Relaxed structures from a DFT study of an O vacancy near the interface of amorphous HfO2 on amorphous InGaZn4O7

They can include metastable forms and reference structures, such as a clean host or a free molecule. Learned potentials proposed many of the starting structures, and made any amorphous part.

A reaction's end (Ga11H2Hf40In11O156Zn44, charge +2), relaxed in r2SCAN:
264
Lattice="11 0 0 0 11 0 0 0 26.5684" pbc="T T T"
O 4.484 8.631 0.106
O 10.978 7.237 0.54
O 3.015 6.483 0.595
In 1.47 2.625 0.812
O 6.917 9.03 0.918
Zn 7.412 7.13 1.076
O 1.863 10.026 1.149
Zn 0.028 10.935 1.232
O 6.221 5.595 1.262
Zn 5.823 1.877 1.414
O 1.352 4.584 1.445
Zn 2.934 8.395 1.4
O 5.247 10.995 1.541
In 7.953 10.659 1.737
Zn 4.441 5.938 1.945
O 10.853 1.829 1.982
Zn 3.36 0.103 2.08
Zn 10.28 7.661 2.283
O 7.649 1.642 2.355
O 2.595 1.861 2.425
O 5.234 3.41 2.424
H 9.698 10.647 2.38
Zn 5.599 9.101 2.475
O 8.87 4.209 2.657
Zn 6.884 4.365 2.666
Ga 9.244 2.442 2.776
O 8.458 7.268 2.761
O 4.255 7.803 2.797
Zn 1.497 5.151 3.247
O 3.453 5.442 3.611
O 7.006 9.938 3.619
Zn 0.94 1.879 3.7
In 3.709 3.211 3.739
O 0.121 6.423 3.7
O 10.328 9.033 3.923
O 3.918 10.581 3.936
In 8.978 5.698 4.165
Zn 5.722 0.218 4.355
O 1.716 3.519 4.449
O 9.924 1.855 4.471
Ga 3.663 7.083 4.529
O 2.202 8.328 4.52
Zn 8.242 8.701 4.471
O 7.018 4.882 4.591
Zn 10.133 10.883 4.592
Ga 0.449 7.861 4.837
O 1.227 0.284 5.041
O 5.027 2.058 4.967
Ga 2.704 10.026 5.137
Zn 6.367 3.348 5.472
O 8.258 7.182 5.668
O 5.053 7.394 5.669
Zn 1.006 4.662 5.948
O 10.007 4.928 5.875
O 8.891 10.37 6.021
Zn 9.544 3.024 6.091
Zn 6.494 6.132 6.103
O 2.308 6.064 6.301
O 5.982 10.849 6.352
Ga 1.151 1.316 6.613
O 0.088 7.902 6.62
Zn 4.656 1.319 6.729
O 7.747 2.397 6.697
Zn 5.347 8.988 6.722
O 3.281 9.489 6.838
Ga 7.682 0.478 6.875
O 0.423 2.956 6.922
O 5.325 4.482 6.856
O 2.835 1.118 7.341
In 9.447 6.544 7.336
Zn 10.164 9.557 7.321
Zn 3.676 5.266 7.446
Zn 1.969 7.61 7.595
O 0.096 0.263 7.701
O 7.602 5.51 7.945
O 6.343 8.327 8.309
In 6.56 3.643 8.404
Ga 2.673 10.447 8.427
O 5.214 2.007 8.478
O 7.721 0.253 8.694
Zn 0.633 3.856 8.718
O 10.663 5.533 8.739
O 9.381 8.383 8.718
O 3.503 6.875 8.835
O 2.594 4.129 8.866
O 1.496 9.064 8.857
Zn 3.31 2.347 9.191
Ga 0.256 0.906 9.435
Zn 4.633 8.348 9.407
Zn 5.79 0.517 9.544
O 4.226 10.25 9.535
In 6.732 6.441 9.588
O 2.067 0.767 9.791
In 7.698 9.332 9.768
O 10.723 2.575 9.866
O 5.347 4.874 10.003
In 10.914 8.913 10.256
Zn 8.3 1.361 10.384
O 7.378 3.113 10.381
In 3.294 5.476 10.422
O 10.118 10.86 10.376
Ga 10.28 5.882 10.475
O 6.07 7.995 10.82
O 8.424 6.103 10.871
O 4.043 2.126 11.04
O 0.537 7.102 11.048
O 6.932 10.995 11.058
Zn 5.586 3.341 11.342
In 3.388 0.015 11.474
O 8.924 8.851 11.477
Zn 8.412 4.254 11.638
Zn 10.811 2.621 11.831
O 10.423 4.544 11.758
O 1.647 9.827 11.895
O 2.28 4.599 12.078
O 3.728 6.89 12.066
Zn 2.093 7.969 12.067
Zn 9.361 10.622 12.209
O 9.101 1.617 12.264
Zn 2.759 2.677 12.46
Zn 8.264 7.373 12.524
Ga 5.178 7.976 12.509
O 4.727 9.757 12.529
Zn 6.38 10.794 12.909
Zn 0.59 5.522 13.05
O 1.012 1.817 13.146
O 5.16 4.036 13.122
O 6.497 7.056 13.437
O 3.755 0.975 13.45
Zn 3.535 5.197 13.53
Zn 1.05 10.83 13.539
O 8.187 4.132 13.574
O 6.558 1.626 13.744
O 1.387 7.254 13.713
Ga 8.281 2.293 13.824
O 9.546 6.699 13.845
O 10.214 10.034 13.842
Zn 6.468 5.087 14.037
Zn 10.714 8.178 14.281
O 7.163 9.628 14.279
O 3.003 3.254 14.435
Zn 4.066 10.363 14.629
Hf 4.855 2.278 14.664
O 0.004 4.369 14.668
O 4.484 8.388 14.763
O 2.088 10.006 15.003
O 9.305 1.538 15.146
Hf 1.173 2.811 15.072
Hf 9.299 5.317 15.325
O 3.159 5.925 15.312
Hf 2.542 7.856 15.362
Hf 8.748 10.38 15.356
Hf 6.498 7.905 15.516
O 7.293 5.963 15.627
O 5.246 3.876 15.933
O 4.793 0.771 16.048
O 0.62 7.934 16.099
O 8.466 8.397 16.1
O 8.257 3.811 16.232
O 0.841 1.302 16.279
O 7.566 0.479 16.583
O 10.281 10.051 16.583
O 1.981 3.541 16.841
Hf 3.543 4.814 16.968
O 5.326 6.56 16.99
Hf 1.311 10.388 16.995
O 9.815 6.061 17.129
O 5.877 9.107 17.056
Hf 8.803 2.099 17.186
O 2.859 8.798 17.201
Hf 6.666 4.728 17.369
Hf 10.093 8.076 17.405
Hf 5.856 0.079 17.69
O 10.306 3.532 18.045
Hf 4.441 7.942 18.194
O 10.135 1.038 18.343
O 7.284 2.841 18.297
O 3.001 6.221 18.312
O 2.063 0.595 18.401
Hf 0.999 2.292 18.366
O 4.926 4.263 18.432
O 0.332 9.385 18.626
O 7.709 5.847 18.764
O 8.769 8.663 18.905
O 4.653 9.897 18.989
O 7.464 0.226 19.054
O 5.126 1.485 19.224
Hf 9.617 5.121 19.151
O 2.299 3.737 19.317
O 0.344 6.821 19.328
Hf 9.363 10.607 19.544
O 5.635 7.418 19.817
Hf 4.209 3.226 20.008
Hf 1.892 5.634 20.044
Hf 7.67 7.643 20.232
Hf 7.2 1.966 20.288
O 8.651 3.632 20.345
Hf 1.124 8.734 20.332
O 0.58 2.031 20.455
O 2.821 7.547 20.557
Hf 4.352 10.954 20.612
O 10.947 4.669 20.739
O 8.962 1.081 20.882
O 9.046 6.429 20.91
O 2.422 10.202 21.047
O 10.939 10.356 21.01
O 5.914 3.426 21.068
O 3.371 1.688 21.172
O 3.585 4.951 21.23
O 8.375 9.514 21.287
O 6.151 0.523 21.46
Hf 9.986 2.729 21.521
Hf 4.703 7.368 21.661
Hf 1.585 0.91 21.809
O 4.807 9.412 21.888
O 0.152 8.01 22.013
O 6.767 7.943 22.133
O 1.442 5.869 22.339
Hf 10.263 5.83 22.4
O 7.849 2.53 22.668
O 5.741 5.888 22.66
Hf 6.651 10.009 22.693
Hf 9.875 9.958 22.721
O 10.81 1.115 22.943
O 1.77 2.976 22.915
Hf 6.531 4.061 22.924
Hf 2.903 4.522 23.113
O 10.345 3.899 23.189
O 8.331 5.488 23.384
O 3.575 7.466 23.367
Hf 1.527 7.621 23.539
O 4.633 3.436 23.586
O 8.327 10.893 23.617
O 8.918 8.297 23.717
O 2.343 0.556 23.811
Hf 7.142 7.053 24.038
O 5.757 0.552 24.245
O 0.319 9.435 24.185
Hf 0.467 2.388 24.516
O 0.004 6.606 24.469
O 6.163 8.886 24.504
Hf 7.711 1.554 24.64
Hf 4.073 1.818 24.799
O 2.502 5.683 24.783
O 7.207 3.622 24.94
Zn 9.169 4.173 24.875
O 9.515 2.103 25.137
O 5.67 6.124 25.222
O 2.191 8.357 25.345
Hf 3.997 7.172 25.435
Hf 1.918 10.396 25.448
O 2.391 2.816 25.485
Hf 9.886 8.044 25.477
O 0.058 4.108 25.736
O 3.762 0.08 25.904
O 8.282 6.972 25.861
H 9.385 10.556 25.984
O 0.732 0.907 26.102
Hf 5.684 10.193 26.073
O 7.37 0.429 26.34
O 5.138 2.592 26.27
Zn 5.951 4.409 26.254
Hf 1.141 5.714 26.38
O 9.776 9.847 26.526

A reaction's end (Ga11H2Hf40In11O156Zn44, charge +2), relaxed in r2SCAN:
264
Lattice="11 0 0 0 11 0 0 0 26.5684" pbc="T T T"
O 4.492 8.636 0.106
O 10.992 7.236 0.537
O 3.027 6.479 0.59
In 1.471 2.628 0.807
O 6.908 9.034 0.945
Zn 7.413 7.137 1.075
O 1.855 10.027 1.134
Zn 10.986 10.95 1.177
O 6.223 5.601 1.257
Zn 5.78 1.911 1.441
O 1.36 4.585 1.443
Zn 2.928 8.392 1.391
O 5.268 0.015 1.544
In 7.896 10.684 1.795
O 10.842 1.831 1.967
Zn 4.436 5.918 1.952
Zn 3.357 0.101 2.06
Zn 10.269 7.67 2.269
O 7.621 1.684 2.357
O 2.591 1.859 2.422
O 5.203 3.454 2.433
H 9.659 10.681 2.376
Zn 5.582 9.085 2.488
O 8.87 4.224 2.649
Zn 6.882 4.375 2.664
Ga 9.237 2.456 2.765
O 8.452 7.276 2.765
O 4.237 7.794 2.797
Zn 1.479 5.156 3.245
O 3.433 5.444 3.62
O 6.975 9.933 3.647
Zn 0.929 1.874 3.686
O 0.109 6.431 3.695
In 3.685 3.218 3.75
O 10.316 9.044 3.913
O 3.904 10.575 3.919
In 8.974 5.706 4.164
Zn 5.692 0.219 4.37
O 1.691 3.518 4.444
O 9.912 1.862 4.46
Ga 3.646 7.082 4.535
O 2.189 8.331 4.521
Zn 8.239 8.705 4.477
O 7.015 4.883 4.591
Zn 10.121 10.892 4.58
Ga 0.434 7.87 4.83
O 1.218 0.29 5.036
O 5.01 2.063 4.967
Ga 2.692 10.03 5.13
Zn 6.358 3.35 5.468
O 8.25 7.185 5.671
O 5.043 7.396 5.668
Zn 0.997 4.667 5.946
O 9.999 4.933 5.874
O 8.884 10.375 6.015
Zn 9.536 3.029 6.083
Zn 6.486 6.135 6.1
O 2.303 6.067 6.301
O 5.97 10.855 6.361
Ga 1.143 1.321 6.608
O 0.078 7.907 6.614
Zn 4.648 1.329 6.735
O 7.739 2.4 6.692
Zn 5.338 8.989 6.724
O 3.276 9.499 6.83
Ga 7.675 0.481 6.873
O 0.413 2.96 6.92
O 5.319 4.484 6.853
O 2.826 1.126 7.34
In 9.441 6.548 7.335
Zn 10.156 9.563 7.317
Zn 3.672 5.271 7.447
Zn 1.961 7.612 7.592
O 0.09 0.266 7.698
O 7.597 5.513 7.945
O 6.338 8.33 8.309
In 6.557 3.647 8.402
Ga 2.669 10.451 8.423
O 5.209 2.013 8.481
O 7.719 0.256 8.691
Zn 0.628 3.859 8.716
O 10.661 5.538 8.736
O 9.377 8.387 8.716
O 3.498 6.878 8.834
O 2.589 4.133 8.865
O 1.493 9.068 8.852
Zn 3.304 2.351 9.193
Ga 0.254 0.908 9.432
Zn 4.63 8.35 9.409
Zn 5.788 0.52 9.54
O 4.224 10.253 9.531
In 6.73 6.444 9.589
O 2.064 0.769 9.79
In 7.696 9.335 9.767
O 10.722 2.577 9.865
O 5.345 4.877 10.001
In 10.912 8.915 10.252
Zn 8.299 1.364 10.383
O 7.378 3.116 10.379
In 3.292 5.479 10.421
O 10.117 10.862 10.373
Ga 10.281 5.885 10.474
O 6.069 7.998 10.821
O 8.424 6.105 10.87
O 4.043 2.128 11.04
O 0.538 7.105 11.045
O 6.93 10.998 11.055
Zn 5.586 3.343 11.339
In 3.389 0.017 11.472
O 8.924 8.854 11.475
Zn 8.414 4.256 11.635
Zn 10.813 2.622 11.83
O 10.426 4.546 11.756
O 1.65 9.83 11.892
O 2.282 4.601 12.077
O 3.73 6.893 12.064
Zn 2.095 7.972 12.065
Zn 9.365 10.623 12.207
O 9.103 1.618 12.261
Zn 2.761 2.679 12.46
Zn 8.267 7.375 12.524
Ga 5.179 7.978 12.513
O 4.729 9.76 12.527
Zn 6.385 10.794 12.908
Zn 0.593 5.523 13.048
O 1.015 1.819 13.144
O 5.164 4.037 13.12
O 3.758 0.977 13.449
O 6.501 7.055 13.436
Zn 3.54 5.199 13.528
Zn 1.055 10.832 13.539
O 8.191 4.132 13.572
O 6.562 1.627 13.742
O 1.393 7.254 13.71
Ga 8.286 2.293 13.823
O 9.552 6.7 13.841
O 10.22 10.033 13.838
Zn 6.472 5.085 14.036
Zn 10.72 8.178 14.279
O 7.17 9.627 14.275
O 3.009 3.256 14.433
Zn 4.072 10.363 14.626
Hf 4.86 2.278 14.662
O 0.01 4.37 14.666
O 4.491 8.387 14.756
O 2.095 10.006 15
O 9.312 1.537 15.142
Hf 1.179 2.812 15.072
Hf 9.305 5.318 15.322
O 3.166 5.925 15.31
Hf 2.549 7.856 15.359
Hf 8.754 10.379 15.353
Hf 6.505 7.904 15.514
O 7.3 5.962 15.625
O 5.254 3.876 15.929
O 4.8 0.771 16.046
O 0.628 7.933 16.096
O 8.472 8.396 16.097
O 8.266 3.81 16.229
O 0.848 1.301 16.275
O 7.575 0.478 16.581
O 10.289 10.05 16.578
O 1.989 3.54 16.84
Hf 3.552 4.814 16.965
O 5.334 6.561 16.987
Hf 1.319 10.389 16.992
O 9.824 6.061 17.126
O 5.883 9.107 17.051
Hf 8.814 2.098 17.183
O 2.867 8.798 17.198
Hf 6.676 4.726 17.367
Hf 10.101 8.076 17.402
Hf 5.865 0.078 17.688
O 10.316 3.531 18.04
Hf 4.449 7.941 18.193
O 10.145 1.036 18.34
O 7.294 2.838 18.293
O 3.011 6.22 18.309
O 2.072 0.595 18.397
Hf 1.009 2.291 18.365
O 4.936 4.261 18.428
O 0.339 9.386 18.624
O 7.718 5.845 18.761
O 8.777 8.662 18.901
O 4.662 9.897 18.987
O 7.473 0.223 19.052
Hf 9.627 5.119 19.147
O 5.138 1.484 19.222
O 2.31 3.736 19.316
O 0.357 6.823 19.326
Hf 9.373 10.605 19.542
O 5.647 7.418 19.813
Hf 4.221 3.225 20.006
Hf 1.903 5.633 20.042
Hf 7.682 7.642 20.231
Hf 7.211 1.964 20.284
O 8.663 3.63 20.339
Hf 1.135 8.733 20.329
O 0.592 2.03 20.453
O 2.834 7.549 20.551
Hf 4.364 10.952 20.611
O 10.96 4.669 20.733
O 8.973 1.08 20.878
O 9.056 6.426 20.908
O 2.433 10.202 21.044
O 10.949 10.354 21.009
O 5.926 3.421 21.067
O 3.383 1.688 21.168
O 3.6 4.954 21.226
O 8.387 9.511 21.283
O 6.162 0.524 21.462
Hf 9.996 2.729 21.518
Hf 4.715 7.364 21.657
Hf 1.599 0.911 21.808
O 4.819 9.411 21.885
O 0.164 8.008 22.01
O 6.777 7.942 22.132
O 1.457 5.869 22.332
Hf 10.279 5.831 22.395
O 7.87 2.532 22.666
O 5.758 5.884 22.654
Hf 6.665 10.007 22.689
Hf 9.89 9.958 22.723
O 10.826 1.115 22.942
O 1.787 2.977 22.911
Hf 6.544 4.056 22.923
Hf 2.919 4.523 23.11
O 10.363 3.902 23.182
O 8.348 5.489 23.389
O 3.59 7.464 23.365
Hf 1.542 7.621 23.537
O 4.645 3.434 23.586
O 8.338 10.9 23.596
O 8.928 8.301 23.715
O 2.367 0.558 23.808
Hf 7.155 7.053 24.034
O 0.339 9.433 24.18
O 5.776 0.558 24.261
Hf 0.481 2.394 24.51
O 0.019 6.605 24.464
O 6.178 8.889 24.506
Hf 7.737 1.55 24.637
Hf 4.087 1.818 24.802
O 2.517 5.684 24.778
O 7.213 3.615 24.936
Zn 9.181 4.177 24.867
O 9.53 2.125 25.132
O 5.683 6.126 25.216
O 2.207 8.357 25.341
Hf 4.01 7.173 25.435
Hf 1.932 10.397 25.444
O 2.405 2.818 25.485
Hf 9.896 8.043 25.475
O 0.075 4.111 25.733
O 3.776 0.083 25.913
O 8.287 6.979 25.862
O 0.743 0.912 26.09
Hf 5.701 10.192 26.077
H 9.125 10.454 26.129
Zn 5.966 4.414 26.248
O 7.444 0.374 26.322
O 5.151 2.597 26.278
Hf 1.154 5.715 26.376
O 9.756 9.819 26.532

A reaction's end (Ga11H2Hf40In11O156Zn44, charge +2), relaxed in r2SCAN:
264
Lattice="11 0 0 0 11 0 0 0 26.5684" pbc="T T T"
O 4.442 8.626 0.096
O 2.97 6.481 0.636
O 10.947 7.193 0.559
O 6.988 8.968 0.737
In 1.465 2.598 0.822
Zn 0.069 10.927 1.113
Zn 7.396 6.923 1.216
O 1.814 9.991 1.219
O 6.148 5.488 1.333
Zn 5.827 1.802 1.387
Zn 2.871 8.39 1.381
H 9.664 10.056 1.362
O 1.308 4.549 1.457
O 5.243 10.893 1.524
In 7.879 10.652 1.691
Zn 3.31 0.091 1.98
O 10.839 1.699 2.044
Zn 4.411 6.01 1.982
Zn 10.273 7.722 2.276
O 2.615 1.851 2.429
O 7.712 1.544 2.475
O 5.351 3.213 2.573
O 8.879 4.175 2.713
Zn 6.892 4.294 2.741
O 8.467 7.272 2.775
O 4.162 7.792 2.846
Zn 5.316 9.257 2.826
Ga 9.281 2.414 2.853
Zn 1.481 5.176 3.226
O 3.455 5.414 3.619
O 7.003 9.943 3.565
Zn 0.982 1.865 3.707
In 3.714 3.213 3.749
O 0.132 6.504 3.693
O 10.294 9.163 3.885
O 4.02 10.578 3.917
In 8.99 5.726 4.189
Zn 5.817 0.376 4.376
O 1.71 3.537 4.432
O 9.975 1.88 4.554
O 7.037 4.911 4.633
O 2.198 8.389 4.564
Zn 8.247 8.796 4.563
Ga 3.574 7.016 4.658
Zn 10.205 10.94 4.738
Ga 0.426 7.972 4.804
O 1.309 0.324 5.07
O 5.008 2.097 5.054
Ga 2.779 10.061 5.142
Zn 6.361 3.39 5.529
O 5.067 7.439 5.648
O 8.27 7.226 5.676
Zn 1.044 4.718 5.922
O 10.043 4.982 5.884
Zn 6.498 6.178 6.128
O 8.89 10.356 6.057
Zn 9.578 3.082 6.153
O 2.405 6.126 6.229
O 6.034 10.875 6.333
Ga 1.194 1.389 6.628
O 0.1 7.942 6.593
O 7.778 2.43 6.72
Zn 5.372 9.013 6.743
Zn 4.691 1.306 6.794
Ga 7.714 0.51 6.92
O 0.488 3.041 6.926
O 5.337 4.537 6.894
O 3.341 9.555 6.855
O 2.855 1.166 7.387
In 9.454 6.604 7.355
Zn 10.237 9.593 7.396
Zn 3.694 5.314 7.509
Zn 1.977 7.679 7.583
O 0.039 0.38 7.658
O 7.614 5.558 7.966
O 6.347 8.364 8.332
In 6.57 3.688 8.444
O 5.236 2.041 8.508
Ga 2.684 10.501 8.452
O 7.712 0.286 8.728
Zn 0.646 3.913 8.735
O 10.699 5.6 8.729
O 9.406 8.416 8.744
O 3.47 6.938 8.836
O 1.423 9.169 8.774
O 2.609 4.185 8.888
Zn 3.316 2.392 9.215
Ga 0.231 0.96 9.417
Zn 4.642 8.385 9.447
Zn 5.753 0.577 9.641
In 6.745 6.488 9.621
O 4.199 10.28 9.585
O 2.036 0.813 9.807
O 10.669 2.628 9.813
In 7.719 9.372 9.794
O 5.345 4.926 10.027
In 10.964 8.982 10.323
Zn 8.289 1.385 10.41
O 7.372 3.147 10.408
O 10.101 10.91 10.361
In 3.288 5.547 10.46
Ga 10.303 5.948 10.469
O 6.064 8.038 10.848
O 8.448 6.147 10.872
O 4.079 2.121 11.035
O 0.583 7.14 11.031
O 6.925 0.014 11.087
Zn 5.578 3.38 11.373
In 3.324 0.017 11.524
O 8.959 8.892 11.492
Zn 8.435 4.293 11.632
O 10.436 4.58 11.721
Zn 10.784 2.651 11.776
O 1.58 9.824 11.902
O 2.302 4.618 12.089
O 3.721 6.933 12.074
Zn 2.077 7.988 12.162
Zn 9.417 10.659 12.237
O 9.091 1.629 12.281
Zn 2.753 2.689 12.409
Zn 8.31 7.415 12.54
Ga 5.173 7.984 12.57
O 4.713 9.774 12.574
Zn 6.382 10.807 12.935
O 1.023 1.85 12.989
Zn 0.582 5.46 13.073
O 5.147 4.036 13.169
O 6.554 7.05 13.403
O 3.713 0.974 13.455
O 8.191 4.128 13.557
Zn 3.492 5.136 13.632
Zn 1.039 10.906 13.695
O 6.542 1.637 13.776
Ga 8.272 2.294 13.848
O 1.391 7.143 13.755
O 9.553 6.688 13.87
O 10.213 10.004 13.869
Zn 6.491 5.112 13.961
Zn 10.745 8.151 14.305
O 7.161 9.605 14.276
O 2.964 3.237 14.407
O 10.946 4.295 14.641
Zn 4.08 10.292 14.591
Hf 4.812 2.255 14.683
O 4.521 8.232 14.705
O 2.18 9.767 14.875
Hf 1.153 2.727 15.008
O 9.304 1.539 15.171
Hf 9.284 5.279 15.325
Hf 2.575 7.744 15.388
Hf 8.739 10.35 15.363
O 3.102 5.787 15.453
Hf 6.512 7.86 15.508
O 0.973 0.9 15.645
O 7.264 5.912 15.601
O 4.768 0.7 16.016
O 5.111 3.788 16.047
O 0.64 7.963 16.133
O 8.464 8.362 16.105
O 8.205 3.783 16.233
O 7.537 0.471 16.558
O 10.242 10.019 16.617
O 1.864 3.332 16.839
Hf 1.305 10.284 16.861
O 5.371 6.553 17.008
O 5.875 9.102 17.01
Hf 3.405 4.668 17.133
O 9.811 6.032 17.119
Hf 8.747 2.08 17.2
O 2.894 8.758 17.176
Hf 6.602 4.718 17.361
Hf 10.088 8.042 17.433
Hf 5.837 0.067 17.666
O 1.948 0.666 18.127
O 10.263 3.512 18.063
Hf 4.475 7.93 18.163
O 10.141 1.031 18.307
O 7.246 2.842 18.316
O 2.996 6.232 18.391
Hf 0.917 2.285 18.522
O 4.897 4.263 18.515
O 0.335 9.368 18.626
O 7.687 5.832 18.754
O 8.764 8.643 18.929
O 7.466 0.234 19.028
O 4.687 9.878 18.966
O 5.09 1.476 19.223
Hf 9.578 5.1 19.169
O 2.31 3.774 19.266
O 0.291 6.795 19.327
Hf 9.348 10.596 19.564
O 5.614 7.403 19.824
Hf 4.189 3.202 20.085
Hf 1.84 5.64 20.111
Hf 7.657 7.624 20.247
Hf 7.194 1.964 20.282
O 8.637 3.615 20.379
Hf 1.043 8.744 20.358
O 0.604 1.958 20.526
Hf 4.346 10.942 20.583
O 10.93 4.644 20.747
O 2.39 10.253 20.729
O 2.697 7.534 20.769
O 8.957 1.099 20.853
O 8.963 6.359 20.947
O 10.861 10.31 21.048
O 5.901 3.379 21.12
O 3.33 1.643 21.204
O 3.583 4.955 21.25
O 8.366 9.5 21.322
O 6.156 0.507 21.449
Hf 9.987 2.713 21.563
Hf 4.696 7.32 21.656
Hf 1.562 0.736 21.889
O 4.758 9.393 21.871
O 0.005 7.896 22.016
O 6.729 7.926 22.141
O 1.417 5.832 22.341
Hf 10.226 5.857 22.439
Hf 6.661 9.987 22.646
O 7.871 2.505 22.715
O 5.771 5.85 22.674
O 1.691 3.063 22.885
Hf 9.946 9.854 22.87
O 10.785 1.099 22.986
Hf 6.519 4.008 22.981
Hf 2.881 4.521 23.142
O 10.306 3.9 23.215
O 1.296 9.705 23.18
O 3.658 7.397 23.406
Hf 1.638 7.661 23.383
O 8.299 5.445 23.513
O 4.603 3.424 23.616
O 8.299 10.82 23.613
O 8.938 8.133 23.676
O 2.348 0.854 23.859
Hf 7.091 7.036 24.036
O 5.694 0.599 24.283
O 0.051 6.636 24.438
Hf 0.471 2.449 24.501
O 6.178 8.914 24.51
Hf 7.756 1.482 24.641
Hf 4.005 1.845 24.837
O 2.509 5.655 24.818
Zn 9.111 4.117 24.901
O 7.122 3.526 24.991
O 10.598 9.729 25.066
O 9.511 2.111 25.173
Hf 1.742 10.377 25.172
O 5.636 6.11 25.27
O 2.092 8.336 25.281
O 2.346 2.952 25.499
Hf 3.946 7.144 25.466
Hf 9.92 7.922 25.462
O 10.985 4.144 25.752
O 3.626 0.04 25.866
O 8.149 7.126 25.956
Hf 5.533 10.239 26.001
O 0.773 0.95 26.114
Zn 5.855 4.362 26.261
O 7.237 0.47 26.388
O 4.976 2.61 26.401
Hf 1.131 5.683 26.368
H 7.47 8.629 26.521
